Relaxed surfaces of TlInS2 (R-3m)

Miller indices refer to the conventional cell with roughly a = 3.9 Å, c = 22.1 Å. A slab's termination, or an adsorbate's site, needn't be the most stable one. Unless it was free, the lattice is the bulk crystal's, which may come from another functional.

A (0001) slab (4 In, 8 S and 4 Tl atoms), relaxed in r2SCAN:
16
Lattice="3.8708 0 0 0 6.7044 0 0 0 29.3521" pbc="T T F"
Tl 0 0.044 7.568
S 0 2.224 9.508
S 1.935 5.621 9.465
In 1.935 1.147 10.918
In 0 4.45 10.94
S 1.935 3.378 12.366
S 0 6.682 12.363
Tl 1.935 5.604 14.573
Tl 0 2.218 14.779
S 1.935 1.14 16.989
S 0 4.444 16.986
In 1.935 3.372 18.412
In 0 6.675 18.434
S 1.935 5.598 19.844
S 0 2.201 19.887
Tl 1.935 1.073 21.784

A (0001) slab (2 In, 4 S and 2 Tl atoms), relaxed in r2SCAN with the first 3 atoms held:
8
Lattice="3.8708 0 0 -1.9354 3.3522 0 0 0 27.0504" pbc="T T F"
Tl 0 0 12.374
S 0 2.235 14.676
In 1.935 1.117 16.112
S 0 0 7.591
In 0 2.235 8.796
S 1.935 1.117 10.502
S 0 0 17.759
Tl 0 2.235 19.653

A (10-14) slab (5 In, 10 S and 5 Tl atoms), relaxed in r2SCAN:
20
Lattice="3.8708 0 0 0 8.7102 0 0 0 26.3529" pbc="T T F"
S 0 6.053 7.207
Tl 1.935 3.267 7.257
S 0 0.826 7.573
In 1.935 7.666 7.69
In 0 0.98 10.234
Tl 0 5.294 10.217
S 1.935 7.856 10.223
S 1.935 2.766 10.378
S 0 0.883 12.899
In 1.935 2.635 13.176
Tl 1.935 6.99 13.176
S 0 4.387 13.453
S 1.935 2.504 15.974
In 0 4.29 16.119
S 1.935 6.124 16.13
Tl 0 8.686 16.136
In 1.935 6.314 18.663
S 0 4.444 18.78
Tl 1.935 2.003 19.096
S 0 7.927 19.146

A (10-17) slab (14 In, 28 S and 14 Tl atoms), relaxed in r2SCAN:
56
Lattice="7.7416 0 0 -1.9354 10.82 0 0 0 30.6134" pbc="T T F"
Tl 5.803 10.24 7.287
S 3.905 8.189 8.142
S -0.034 8.212 8.151
S 0.009 4.768 8.644
S 3.863 4.754 8.686
In 1.934 6.466 8.721
In 5.81 6.468 8.755
Tl 1.955 2.335 9.354
Tl 5.787 2.307 9.402
S 3.878 0.005 10.32
S 5.8 10.809 10.277
In 3.861 9.05 10.646
In 0.012 9.057 10.646
S 1.936 7.282 11.127
S 5.805 7.274 11.171
Tl 0.002 4.818 11.812
Tl 3.869 4.831 11.835
S 1.928 2.455 12.604
S 5.814 2.459 12.603
In 0.001 0.674 12.929
In 3.87 0.668 12.88
S -0.011 9.712 13.192
S 3.882 9.715 13.205
Tl 1.938 7.251 14.239
Tl 5.805 7.316 14.204
S 0.002 4.849 15.098
S 3.87 4.853 15.126
In 1.939 3.072 15.304
In 5.803 3.072 15.309
S -0.002 1.294 15.516
S 3.872 1.29 15.487
Tl 0.001 9.647 16.409
Tl 3.868 9.712 16.374
S 1.925 7.249 17.408
S 5.817 7.251 17.421
In -0.001 5.469 17.685
In 3.872 5.476 17.733
S 1.928 3.684 18.01
S 5.813 3.688 18.009
Tl -0.002 1.325 18.801
Tl 3.872 1.313 18.778
S 0.001 9.689 19.443
S 3.87 9.681 19.487
In 1.946 7.913 19.967
In 5.795 7.906 19.967
S 3.864 6.138 20.293
S 0.006 6.154 20.336
Tl 1.955 3.836 21.211
Tl 5.787 3.808 21.26
S 3.879 1.389 21.927
In -0.004 10.495 21.859
In 3.872 10.497 21.893
S -0.009 1.376 21.969
S 1.901 8.775 22.472
S 5.841 8.752 22.462
Tl 0.003 6.724 23.326

A (0 1 -1 11) slab (14 In, 28 S and 14 Tl atoms), relaxed in r2SCAN:
56
Lattice="7.7416 0 0 1.9354 14.3864 0 0 0 26.594" pbc="T T F"
S 3.867 7.152 6.709
S 7.737 7.176 6.71
Tl 7.739 0.084 7.432
S 3.871 2.889 8.023
S 7.74 2.931 8.015
In 3.87 5.332 8.242
Tl 1.945 8.499 8.216
Tl 5.788 8.501 8.207
In 7.737 5.4 8.286
Tl 3.884 11.511 9.267
Tl 7.73 11.505 9.268
S 1.903 0.11 9.73
S 5.838 0.108 9.731
In 1.955 2.717 9.81
In 5.785 2.716 9.812
S 1.937 5.503 9.884
S 5.799 5.503 9.888
S 1.936 11.704 11.443
S 5.806 11.714 11.443
S 3.87 2.598 11.636
S 7.74 2.646 11.617
In 5.805 14.341 11.617
In 1.936 14.361 11.597
Tl 3.861 6.034 12.503
Tl 7.749 6.006 12.481
S 3.87 8.973 13.24
S 7.743 8.972 13.239
In 3.855 11.558 13.297
In 7.758 11.553 13.297
S 3.869 14.139 13.355
S 7.742 14.138 13.354
Tl 1.928 2.718 14.113
Tl 5.816 2.691 14.091
S 1.937 6.079 14.977
S 5.807 6.127 14.958
In 1.935 8.75 14.997
In 5.808 8.77 14.977
S 1.935 11.407 15.151
S 5.806 11.397 15.151
S 3.878 3.221 16.706
S 7.74 3.222 16.71
In 3.892 6.009 16.782
In 7.722 6.007 16.784
S 3.839 8.617 16.863
S 7.774 8.614 16.864
Tl 3.882 11.606 17.326
Tl 7.729 11.6 17.327
In 1.94 3.325 18.308
Tl 3.889 0.223 18.387
Tl 7.732 0.226 18.378
In 5.807 3.393 18.352
S 1.937 5.793 18.579
S 5.806 5.835 18.571
Tl 1.938 8.641 19.162
S 1.94 1.549 19.884
S 5.809 1.573 19.885
